Relaxed structures from a DFT study of CH3N(CH2)CH2 adsorbed on Ni(111)

They can include metastable forms and reference structures, such as a clean host or a free molecule. Learned potentials proposed many of the starting structures, and made any amorphous part.

A slab (C3H7NNi64, net moment 38.2 μB), relaxed in rev-vdW-DF2 with the first 32 atoms held:
75
Lattice="9.8909 0 0 -4.9455 8.5658 0 0 0 22.5" pbc="T T F"
Ni 0 0 6
Ni 2.473 0 6
Ni 4.946 0 6
Ni 7.418 0 6
Ni -1.236 2.141 6
Ni 1.236 2.141 6
Ni 3.709 2.141 6
Ni 6.182 2.141 6
Ni -2.473 4.283 6
Ni 0 4.283 6
Ni 2.473 4.283 6
Ni 4.946 4.283 6
Ni -3.709 6.424 6
Ni -1.236 6.424 6
Ni 1.236 6.424 6
Ni 3.709 6.424 6
Ni 0 1.428 8.019
Ni 2.473 1.428 8.019
Ni 4.946 1.428 8.019
Ni 7.418 1.428 8.019
Ni -1.236 3.569 8.019
Ni 1.236 3.569 8.019
Ni 3.709 3.569 8.019
Ni 6.182 3.569 8.019
Ni -2.473 5.71 8.019
Ni 0 5.71 8.019
Ni 2.473 5.71 8.019
Ni 4.946 5.71 8.019
Ni -3.709 7.852 8.019
Ni -1.236 7.852 8.019
Ni 1.236 7.852 8.019
Ni 3.709 7.852 8.019
Ni 1.244 0.711 10.022
Ni 3.716 0.713 10.023
Ni 6.191 0.72 10.05
Ni 8.655 0.709 10.034
Ni -0.008 2.845 10.038
Ni 4.962 2.847 10.039
Ni 2.476 2.858 10.021
Ni 7.427 2.853 10.043
Ni -1.247 4.981 10.048
Ni 1.234 4.996 10.027
Ni 3.711 4.995 10.022
Ni 6.195 4.984 10.037
Ni -2.466 7.13 10.028
Ni 0.004 7.131 10.026
Ni 4.951 7.127 10.023
Ni 2.473 7.154 10.051
Ni 1.259 2.134 12.018
Ni 3.69 2.137 12.012
Ni 0.008 4.276 12.014
Ni 2.467 4.283 12.027
Ni 4.913 4.306 12.003
Ni -3.7 6.421 12.022
Ni -1.231 6.413 12.028
Ni 1.237 6.422 12.029
Ni 3.711 6.418 12.026
Ni -4.897 8.53 12.006
Ni -0.017 8.542 12.009
Ni -2.46 8.556 12.027
Ni -1.189 2.085 12.075
Ni 6.144 2.155 12.098
Ni 2.501 8.564 12.102
Ni 7.403 4.278 12.159
C 7.788 1.397 13.755
N 6.646 2.286 13.977
C 7.016 3.704 13.986
H 7.545 0.377 14.13
H 8.695 1.742 14.295
H 6.206 4.289 14.442
H -1.92 3.87 14.519
H 5.389 0.828 14.837
C 5.694 1.867 15.023
H 4.804 2.509 14.974
H 6.17 1.953 16.016

A slab (C3H7NNi64, net moment 38.5 μB), relaxed in rev-vdW-DF2 with the first 32 atoms held:
75
Lattice="9.8909 0 0 -4.9455 8.5658 0 0 0 22.5" pbc="T T F"
Ni 0 0 6
Ni 2.473 0 6
Ni 4.946 0 6
Ni 7.418 0 6
Ni -1.236 2.141 6
Ni 1.236 2.141 6
Ni 3.709 2.141 6
Ni 6.182 2.141 6
Ni -2.473 4.283 6
Ni 0 4.283 6
Ni 2.473 4.283 6
Ni 4.946 4.283 6
Ni -3.709 6.424 6
Ni -1.236 6.424 6
Ni 1.236 6.424 6
Ni 3.709 6.424 6
Ni 0 1.428 8.019
Ni 2.473 1.428 8.019
Ni 4.946 1.428 8.019
Ni 7.418 1.428 8.019
Ni -1.236 3.569 8.019
Ni 1.236 3.569 8.019
Ni 3.709 3.569 8.019
Ni 6.182 3.569 8.019
Ni -2.473 5.71 8.019
Ni 0 5.71 8.019
Ni 2.473 5.71 8.019
Ni 4.946 5.71 8.019
Ni -3.709 7.852 8.019
Ni -1.236 7.852 8.019
Ni 1.236 7.852 8.019
Ni 3.709 7.852 8.019
Ni 1.239 0.714 10.027
Ni 3.716 0.711 10.023
Ni 6.189 0.724 10.039
Ni 8.656 0.723 10.036
Ni -0.014 2.844 10.049
Ni 2.472 2.854 10.026
Ni 4.959 2.85 10.049
Ni 7.426 2.854 10.044
Ni -1.243 4.984 10.038
Ni 1.239 4.986 10.027
Ni 6.182 4.989 10.035
Ni -2.467 7.135 10.023
Ni 0.009 7.131 10.021
Ni 2.478 7.132 10.023
Ni 4.943 7.138 10.024
Ni 3.727 4.98 10.052
Ni 2.477 0.002 12.028
Ni 1.234 2.139 12.029
Ni 3.682 2.128 12.007
Ni 0.005 4.281 12.014
Ni 2.478 4.275 12.03
Ni -1.223 6.438 12.017
Ni 1.239 6.41 12.027
Ni 3.711 6.417 12.026
Ni -3.71 6.471 12.006
Ni -0.007 8.542 12.01
Ni 2.485 8.518 12.003
Ni -4.936 8.562 12.022
Ni 6.177 2.095 12.097
Ni -2.485 4.341 12.071
Ni 4.968 4.29 12.107
Ni 8.651 2.115 12.162
C 6.316 3.856 13.745
C 7.949 2.049 13.989
N 6.534 2.43 13.979
H 5.345 4.176 14.176
H 7.114 4.476 14.212
H 8.05 1.052 14.439
H -1.329 2.791 14.532
H 4.638 2.06 14.824
H 5.8 0.712 14.949
C 5.689 1.802 15.013
H 5.998 2.158 16.011

A slab (C3H7NNi64, net moment 38.5 μB), relaxed in rev-vdW-DF2 with the first 32 atoms held:
75
Lattice="9.8909 0 0 -4.9455 8.5658 0 0 0 22.5" pbc="T T F"
Ni 0 0 6
Ni 2.473 0 6
Ni 4.946 0 6
Ni 7.418 0 6
Ni -1.236 2.141 6
Ni 1.236 2.141 6
Ni 3.709 2.141 6
Ni 6.182 2.141 6
Ni -2.473 4.283 6
Ni 0 4.283 6
Ni 2.473 4.283 6
Ni 4.946 4.283 6
Ni -3.709 6.424 6
Ni -1.236 6.424 6
Ni 1.236 6.424 6
Ni 3.709 6.424 6
Ni 0 1.428 8.019
Ni 2.473 1.428 8.019
Ni 4.946 1.428 8.019
Ni 7.418 1.428 8.019
Ni -1.236 3.569 8.019
Ni 1.236 3.569 8.019
Ni 3.709 3.569 8.019
Ni 6.182 3.569 8.019
Ni -2.473 5.71 8.019
Ni 0 5.71 8.019
Ni 2.473 5.71 8.019
Ni 4.946 5.71 8.019
Ni -3.709 7.852 8.019
Ni -1.236 7.852 8.019
Ni 1.236 7.852 8.019
Ni 3.709 7.852 8.019
Ni 3.72 0.704 10.049
Ni 6.176 0.702 10.039
Ni 8.661 0.713 10.023
Ni 0.01 2.858 10.027
Ni 2.473 2.856 10.026
Ni 4.951 2.85 10.023
Ni 7.428 2.851 10.021
Ni -1.23 5.009 10.038
Ni 1.239 5.015 10.049
Ni 3.71 4.995 10.027
Ni 6.187 4.993 10.023
Ni -2.467 7.141 10.035
Ni 0.005 7.132 10.044
Ni 2.465 7.132 10.036
Ni 4.943 7.14 10.024
Ni 1.259 0.707 10.052
Ni 0.006 0.002 12.026
Ni 7.464 0.013 12.003
Ni -1.223 2.146 12.027
Ni 1.245 2.141 12.03
Ni 3.707 2.171 12.007
Ni 6.197 2.159 12.011
Ni 0.003 4.279 12.014
Ni 2.473 4.285 12.03
Ni 4.945 4.277 12.027
Ni 7.412 4.265 12.017
Ni 3.716 6.418 12.022
Ni 6.14 6.402 12.006
Ni 4.982 0.026 12.097
Ni -1.293 6.406 12.071
Ni -2.47 8.542 12.106
Ni 1.256 6.44 12.162
C -1.423 7.587 13.745
C 0.957 7.076 13.99
N -0.08 8.112 13.979
H -1.568 6.593 14.225
H -2.186 8.276 14.166
H 1.87 7.485 14.442
H 0.619 6.173 14.531
H 4.238 1.372 14.825
C 4.986 0.59 15.014
H 5.986 1.039 14.952
H 4.831 0.144 16.012

A slab (C3H7NNi64, net moment 38.5 μB), relaxed in rev-vdW-DF2 with the first 32 atoms held:
75
Lattice="9.8909 0 0 -4.9455 8.5658 0 0 0 22.5" pbc="T T F"
Ni 0 0 6
Ni 2.473 0 6
Ni 4.946 0 6
Ni 7.418 0 6
Ni -1.236 2.141 6
Ni 1.236 2.141 6
Ni 3.709 2.141 6
Ni 6.182 2.141 6
Ni -2.473 4.283 6
Ni 0 4.283 6
Ni 2.473 4.283 6
Ni 4.946 4.283 6
Ni -3.709 6.424 6
Ni -1.236 6.424 6
Ni 1.236 6.424 6
Ni 3.709 6.424 6
Ni 0 1.428 8.019
Ni 2.473 1.428 8.019
Ni 4.946 1.428 8.019
Ni 7.418 1.428 8.019
Ni -1.236 3.569 8.019
Ni 1.236 3.569 8.019
Ni 3.709 3.569 8.019
Ni 6.182 3.569 8.019
Ni -2.473 5.71 8.019
Ni 0 5.71 8.019
Ni 2.473 5.71 8.019
Ni 4.946 5.71 8.019
Ni -3.709 7.852 8.019
Ni -1.236 7.852 8.019
Ni 1.236 7.852 8.019
Ni 3.709 7.852 8.019
Ni 1.253 0.703 10.043
Ni 6.181 0.715 10.019
Ni 8.66 0.714 10.027
Ni 2.491 2.845 10.043
Ni 4.94 2.846 10.043
Ni 0.007 2.851 10.026
Ni 7.419 2.854 10.028
Ni -1.235 4.995 10.028
Ni 1.239 4.991 10.027
Ni 3.715 4.993 10.024
Ni 6.186 4.994 10.029
Ni -2.469 7.147 10.043
Ni -0.002 7.138 10.019
Ni 2.475 7.136 10.029
Ni 4.951 7.134 10.024
Ni 3.694 0.721 10.088
Ni -1.236 2.141 12.027
Ni 1.229 2.145 11.997
Ni 6.192 2.14 12.017
Ni -2.467 4.279 12.029
Ni 0 4.282 12.027
Ni 2.473 4.296 12.011
Ni 4.954 4.286 12.022
Ni -1.231 6.416 12.016
Ni 1.243 6.415 12.024
Ni 3.711 6.422 12.026
Ni 6.182 6.413 12.021
Ni 0.04 8.542 11.993
Ni 2.483 8.563 12.024
Ni 4.932 8.558 12.01
Ni 3.727 2.175 12.2
Ni -2.499 8.533 12.197
H 0.215 8.405 14.128
C 2.278 0.138 14.206
C 3.516 2.212 14.212
H 1.338 0.695 14.335
H 2.581 2.776 14.348
N 3.385 0.882 14.651
H 4.372 2.717 14.671
H -2.712 7.711 14.665
C 4.58 0.167 15.033
H 5.232 0.817 15.629
H -0.632 7.833 15.6
